Relaxed crystal structures

BaMg2In2 (I4/mmm), relaxed in PBEsol:
{"group": "I4/mmm", "cell": {"a": 4.848, "c": 12.318}, "sites": [["Ba", "2a", 0, 0, 0], ["Mg", "4d", 0, 0.5, 0.25], ["In", "4e", 0, 0, 0.3849]]}

SrCd4 (I4/mmm), relaxed in PBEsol:
{"group": "I4/mmm", "cell": {"a": 4.561, "c": 12.4}, "sites": [["Sr", "2a", 0, 0, 0], ["Cd", "4d", 0, 0.5, 0.25], ["Cd", "4e", 0, 0, 0.3893]]}
